Relaxed point defects in Mn2Fe7 (P-3m1)

Each is one defect in a periodic cell, named by the atoms that it adds and removes. Nearby atoms may have rearranged, and its site needn't be the most stable one. Unless it was free, the lattice is the bulk crystal's, which may come from another functional.

One interstitial H atom (Fe28HMn8, net moment 104.2 μB), relaxed in r2SCAN with the lattice free:
37
Lattice="0.0051 0.0033 -7.6013 4.1371 -7.1702 0.0003 -12.4227 7.1636 0.0052" pbc="T T T"
Fe 4.129 -7.147 -7.6
Fe 2.062 -3.566 -7.6
Fe 2.054 -5.955 -6.787
Fe -4.151 -2.371 -6.789
Fe -0.008 -2.365 -6.798
Fe -6.225 1.219 -6.775
Mn -0.014 -4.75 -5.87
Mn -6.226 -1.184 -5.865
Mn -2.077 -1.178 -5.871
Mn -8.302 2.411 -5.859
Fe 4.126 -7.146 -5.018
Fe -2.089 -3.563 -5.023
Fe 2.056 -3.566 -5.017
Fe -4.143 0.022 -5.04
Fe 2.06 -5.952 -4.299
Fe -4.157 -2.376 -4.299
Fe -0.008 -2.376 -4.3
Fe -6.25 1.262 -4.34
Fe 0.006 -4.747 -3.31
Fe -2.082 -1.173 -3.306
Fe -8.301 2.41 -3.301
Fe -10.386 5.919 -3.307
H -5.662 0.33 -3.067
Fe -2.083 -3.572 -2.57
Fe 2.053 -3.569 -2.566
Fe -0.018 0.012 -2.562
Fe -4.094 0.002 -2.55
Mn 2.071 -5.944 -1.731
Mn -0.017 -2.382 -1.741
Mn -6.239 1.229 -1.685
Mn -8.296 4.783 -1.732
Fe -0.015 -4.765 -0.814
Fe -2.085 -1.176 -0.82
Fe -8.292 2.404 -0.798
Fe -10.376 5.972 -0.8
Fe -2.086 -3.568 -0.002
Fe -4.158 0.014 0

One interstitial B atom (BFe63Mn18, net moment 232.6 μB), relaxed in r2SCAN with the lattice free:
82
Lattice="6.1635 3.5387 -7.5559 0 7.3174 7.6688 6.1635 -3.5387 7.5558" pbc="T T T"
Fe 6.132 3.493 -5.044
Fe 8.219 2.294 -3.289
Fe 4.11 2.39 -3.284
Fe 6.179 6.031 -3.22
Fe 6.175 3.594 -2.577
Mn 2.055 1.192 -1.773
Mn 6.177 1.197 -1.724
Mn 10.261 1.197 -1.724
Mn 4.132 4.795 -1.673
Mn 8.219 4.835 -1.703
Mn 6.063 8.488 -1.622
Fe 4.116 2.389 -0.79
Fe 8.219 2.446 -0.8
Fe 6.169 6.061 -0.759
Fe 8.219 0.052 0.018
Fe 2.055 3.598 0.048
Fe 6.163 3.638 0.013
Fe 8.219 7.252 0.164
Fe 2.055 1.134 0.734
Fe 6.147 1.252 0.826
Fe 10.291 1.252 0.826
Fe 8.219 4.838 0.842
Fe 4.106 4.822 0.87
Fe 6.114 8.454 0.915
Mn 8.219 2.455 1.746
Mn 4.041 2.4 1.767
Mn 6.165 6.049 1.783
Fe 4.143 -0.046 2.512
Fe 8.219 0.078 2.601
Fe 6.132 3.64 2.565
Fe 10.306 3.64 2.565
Fe 2.055 3.723 2.605
Fe 4.108 7.273 2.621
Fe 8.219 7.221 2.697
Fe 2.055 0.905 3.132
Fe 6.138 1.254 3.32
Fe 10.3 1.254 3.32
Fe 8.219 4.829 3.322
Fe 4.091 4.88 3.36
Fe 6.158 8.441 3.387
B 2.055 2.485 4.131
Fe 6.164 -1.148 4.272
Fe 8.219 2.441 4.305
Fe 4.096 2.492 4.336
Fe 6.167 6.06 4.343
Fe 10.271 6.06 4.343
Fe 2.055 6.169 4.31
Fe 4.1 0.055 4.979
Fe 8.219 0.064 5.043
Fe 6.153 3.641 5.015
Fe 10.285 3.641 5.015
Fe 8.219 7.248 5.143
Fe 4.129 7.32 5.075
Fe 2.055 3.956 5.314
Mn 6.143 1.257 5.883
Mn 8.219 4.82 5.872
Mn 4.212 4.949 5.933
Fe 6.159 -1.15 6.766
Fe 8.219 2.442 6.785
Fe 4.105 2.522 6.797
Fe 2.055 6.1 6.812
Fe 6.238 6.121 6.843
Fe 10.2 6.121 6.843
Fe 4.111 0.099 7.568
Fe 6.178 3.684 7.61
Fe 10.26 3.684 7.61
Fe 4.142 7.295 7.633
Fe 12.296 7.295 7.633
Fe 6.169 1.283 8.426
Fe 8.219 4.929 8.41
Fe 4.16 4.915 8.471
Mn 6.233 -1.138 9.323
Mn 4.109 2.51 9.339
Mn 8.219 2.541 9.309
Mn 2.055 6.044 9.353
Mn 6.214 6.153 9.379
Mn 10.224 6.153 9.379
Fe 6.167 3.735 10.177
Fe 6.183 1.341 10.915
Fe 4.116 4.902 10.943
Fe 8.219 4.974 10.907
Fe 6.145 3.781 12.631

One interstitial P atom (Fe63Mn18P, net moment 233.2 μB), relaxed in r2SCAN with the lattice free:
82
Lattice="6.2064 3.5832 -7.6713 0 7.166 7.6711 6.2064 -3.5832 7.6712" pbc="T T T"
Fe 6.208 3.549 -5.02
Fe 4.203 2.336 -3.274
Fe 8.283 2.379 -3.307
Fe 6.2 5.943 -3.248
Fe 6.241 3.56 -2.567
Mn 2.077 1.165 -1.798
Mn 4.154 4.762 -1.798
Mn 8.283 4.77 -1.773
Mn 6.225 8.334 -1.772
Mn 6.225 1.169 -1.722
Mn 10.342 1.169 -1.722
Fe 8.283 2.406 -0.81
Fe 4.181 2.348 -0.712
Fe 6.219 5.955 -0.741
Fe 6.238 3.575 0.029
Fe 10.329 3.575 0.029
Fe 4.168 7.16 0.029
Fe 6.213 10.703 0.029
Fe 8.283 7.146 0.3
Fe 2.077 1.189 0.742
Fe 4.133 4.75 0.742
Fe 6.221 1.171 0.835
Fe 10.346 1.171 0.835
Fe 8.283 4.756 0.851
Fe 6.213 8.341 0.851
Fe 2.077 3.563 1.513
Mn 8.283 2.411 1.781
Mn 6.206 5.947 1.798
Mn 4.176 2.351 1.869
Fe 8.283 -0.02 2.286
Fe 4.152 -0.035 2.651
Fe 6.23 3.565 2.651
Fe 10.337 3.565 2.651
Fe 8.283 7.146 2.668
Fe 4.155 7.159 2.651
Fe 2.077 1.156 3.27
Fe 6.22 1.171 3.331
Fe 10.347 1.171 3.331
Fe 4.162 4.767 3.27
Fe 8.283 4.762 3.371
Fe 6.219 8.338 3.371
Fe 2.077 3.563 3.748
Fe 6.158 -1.247 4.397
Fe 4.16 2.36 4.423
Fe 8.283 2.435 4.397
Fe 6.206 5.947 4.364
Fe 10.361 5.947 4.364
Fe 2.077 5.969 4.423
Fe 8.283 -0.02 4.588
Fe 4.119 -0.023 5.104
Fe 6.204 3.588 5.104
Fe 10.362 3.588 5.104
Fe 4.162 7.125 5.104
Fe 8.283 7.147 5.082
P 2.077 3.564 5.849
Mn 6.207 1.179 5.873
Mn 4.135 4.751 5.899
Mn 8.283 4.77 5.949
Fe 8.283 -0.02 6.94
Fe 4.141 2.372 6.931
Fe 2.077 5.946 6.93
Fe 6.183 5.933 6.861
Fe 10.384 5.933 6.861
Fe 6.179 -1.235 6.959
Fe 8.283 2.41 6.959
Fe 8.283 7.146 7.579
Fe 6.193 3.577 7.7
Fe 4.147 7.12 7.7
Fe 6.227 1.167 8.413
Fe 4.147 4.758 8.523
Fe 8.283 4.764 8.507
Mn 6.185 -1.232 9.54
Mn 4.154 2.364 9.469
Mn 8.283 2.402 9.54
Mn 6.178 5.931 9.452
Mn 10.389 5.931 9.452
Mn 2.077 5.961 9.469
Fe 6.205 3.576 10.322
Fe 6.198 1.184 10.941
Fe 4.141 4.755 11.042
Fe 8.283 4.763 11.002
Fe 6.198 3.542 12.775

One interstitial F atom (FFe63Mn18, net moment 235.8 μB), relaxed in r2SCAN with the lattice free:
82
Lattice="6.2623 3.6156 -7.6285 -0.0046 7.1806 7.6014 6.2163 -3.5943 7.6013" pbc="T T T"
Fe 6.257 3.598 -5.009
Fe 4.183 2.391 -3.303
Fe 8.333 2.424 -3.33
Fe 6.258 6.012 -3.305
Fe 6.251 3.609 -2.572
Mn 2.168 1.13 -1.774
Mn 6.251 1.204 -1.753
Mn 10.405 1.223 -1.811
Mn 8.346 4.804 -1.761
Mn 6.256 8.424 -1.761
Mn 4.193 4.82 -1.701
Fe 4.185 2.409 -0.829
Fe 8.3 2.415 -0.841
Fe 6.274 6.021 -0.831
Fe 6.244 3.615 -0.009
Fe 2.183 3.66 0.047
Fe 4.175 7.198 -0.009
Fe 2.107 1.208 0.813
Fe 6.221 1.214 0.801
Fe 4.204 4.826 0.839
Fe 8.315 4.837 0.789
Fe 6.269 8.381 0.789
Fe 10.041 1.013 1.021
Mn 4.156 2.42 1.725
Mn 8.239 2.494 1.746
Mn 6.267 6.017 1.717
Fe 4.155 0.015 2.544
Fe 8.302 0.009 2.536
Fe 8.341 7.214 2.532
Fe 2.079 3.599 2.597
Fe 6.204 3.636 2.57
Fe 10.383 3.624 2.592
Fe 4.173 7.153 2.57
Fe 2.074 1.199 3.302
Fe 6.224 1.232 3.275
Fe 4.15 4.795 3.308
Fe 8.316 4.816 3.287
Fe 6.252 8.393 3.287
Fe 10.413 1.228 3.365
Fe 6.21 -1.199 4.209
Fe 4.151 2.411 4.287
Fe 8.3 2.431 4.299
Fe 2.086 5.988 4.287
Fe 6.253 6.009 4.266
Fe 10.405 6.009 4.272
Fe 4.15 0.025 4.981
Fe 8.321 0.02 5.038
Fe 2.062 3.589 5.042
Fe 10.39 3.614 5.03
Fe 6.229 3.65 5.004
Fe 4.198 7.168 5.004
Fe 8.323 7.204 4.977
Mn 6.201 1.317 5.827
Mn 8.306 4.816 5.849
Mn 4.135 4.787 5.857
Fe 6.583 -0.984 6.552
Fe 6.199 5.978 6.734
Fe 4.133 2.423 6.785
Fe 8.318 2.424 6.772
Fe 2.087 5.966 6.785
Fe 10.38 5.985 6.761
Fe 8.219 7.144 7.526
F 5.18 -1.793 7.601
Fe 4.087 0.1 7.601
Fe 2.07 3.594 7.601
Fe 6.227 3.605 7.583
Fe 0.053 7.088 7.601
Fe 4.158 7.188 7.583
Fe 6.238 1.225 8.414
Fe 4.129 4.783 8.405
Fe 8.3 4.785 8.402
Mn 4.146 2.379 9.334
Mn 8.312 2.394 9.326
Mn 10.418 5.893 9.347
Mn 2.056 5.999 9.334
Mn 6.209 5.984 9.275
Mn 6.218 -1.194 9.385
Fe 6.229 3.596 10.145
Fe 6.214 1.201 10.903
Fe 4.144 4.792 10.878
Fe 8.318 4.778 10.876
Fe 6.235 3.586 12.582

One interstitial Cl atom (ClFe63Mn18, net moment 234.5 μB), relaxed in r2SCAN with the lattice free:
82
Lattice="6.2014 3.5938 -7.6623 0.0117 7.1673 7.6624 6.2579 -3.613 7.6997" pbc="T T T"
Cl 5.616 3.939 -6.112
Fe 6.352 3.514 -4.197
Fe 4.153 2.39 -3.308
Fe 8.34 2.367 -3.274
Fe 6.226 5.981 -3.308
Fe 6.231 3.585 -1.987
Mn 6.245 1.113 -1.77
Mn 2.076 1.198 -1.794
Mn 10.394 1.181 -1.827
Mn 4.083 4.825 -1.762
Mn 8.379 4.809 -1.77
Mn 6.22 8.376 -1.794
Fe 4.175 2.395 -0.804
Fe 8.308 2.385 -0.761
Fe 6.233 5.96 -0.804
Fe 4.158 0.005 -0.008
Fe 2.08 3.584 -0.021
Fe 4.156 7.18 -0.021
Fe 6.231 3.585 0.302
Fe 10.146 1.324 0.669
Fe 2.134 1.205 0.766
Fe 6.231 1.17 0.814
Fe 4.14 4.792 0.815
Fe 8.322 4.791 0.814
Fe 6.243 8.322 0.767
Mn 4.18 2.392 1.761
Mn 8.234 2.428 1.821
Mn 6.238 5.957 1.761
Fe 4.192 -0.015 2.579
Fe 8.302 -0.001 2.606
Fe 2.104 3.591 2.587
Fe 10.372 3.583 2.606
Fe 8.329 7.15 2.579
Fe 4.162 7.155 2.588
Fe 6.208 3.598 2.736
Fe 2.222 1.232 3.329
Fe 6.247 1.173 3.346
Fe 4.133 4.795 3.337
Fe 8.327 4.777 3.346
Fe 6.264 8.232 3.33
Fe 10.313 1.228 3.376
Fe 6.262 -1.202 4.297
Fe 4.19 2.404 4.341
Fe 6.232 5.942 4.34
Fe 2.101 5.969 4.308
Fe 10.392 5.951 4.297
Fe 8.308 2.385 4.376
Fe 4.213 0 5.033
Fe 2.094 3.588 5.038
Fe 8.326 7.125 5.033
Fe 4.159 7.165 5.039
Fe 8.321 -0.023 5.062
Fe 6.236 3.582 5.14
Fe 10.4 3.578 5.062
Mn 6.259 1.202 5.915
Mn 4.152 4.784 5.901
Mn 8.308 4.752 5.915
Fe 6.259 -1.154 6.771
Fe 4.193 2.411 6.848
Fe 6.228 5.936 6.848
Fe 10.349 5.93 6.771
Fe 8.312 2.383 6.9
Fe 2.109 5.965 6.852
Fe 4.201 0.057 7.639
Fe 8.271 7.106 7.639
Fe 2.093 3.576 7.654
Fe 6.239 3.579 7.659
Fe 6.282 1.224 8.471
Fe 8.3 4.72 8.471
Fe 4.164 4.778 8.467
Mn 6.291 -1.081 9.415
Mn 4.186 2.365 9.395
Mn 8.352 2.36 9.45
Mn 10.301 5.864 9.415
Mn 6.264 5.965 9.395
Mn 2.097 5.971 9.462
Fe 6.261 3.567 10.187
Fe 6.272 1.159 10.991
Fe 4.182 4.767 10.952
Fe 8.352 4.761 10.991
Fe 6.282 3.555 12.579
Fe 6.291 3.55 14.907
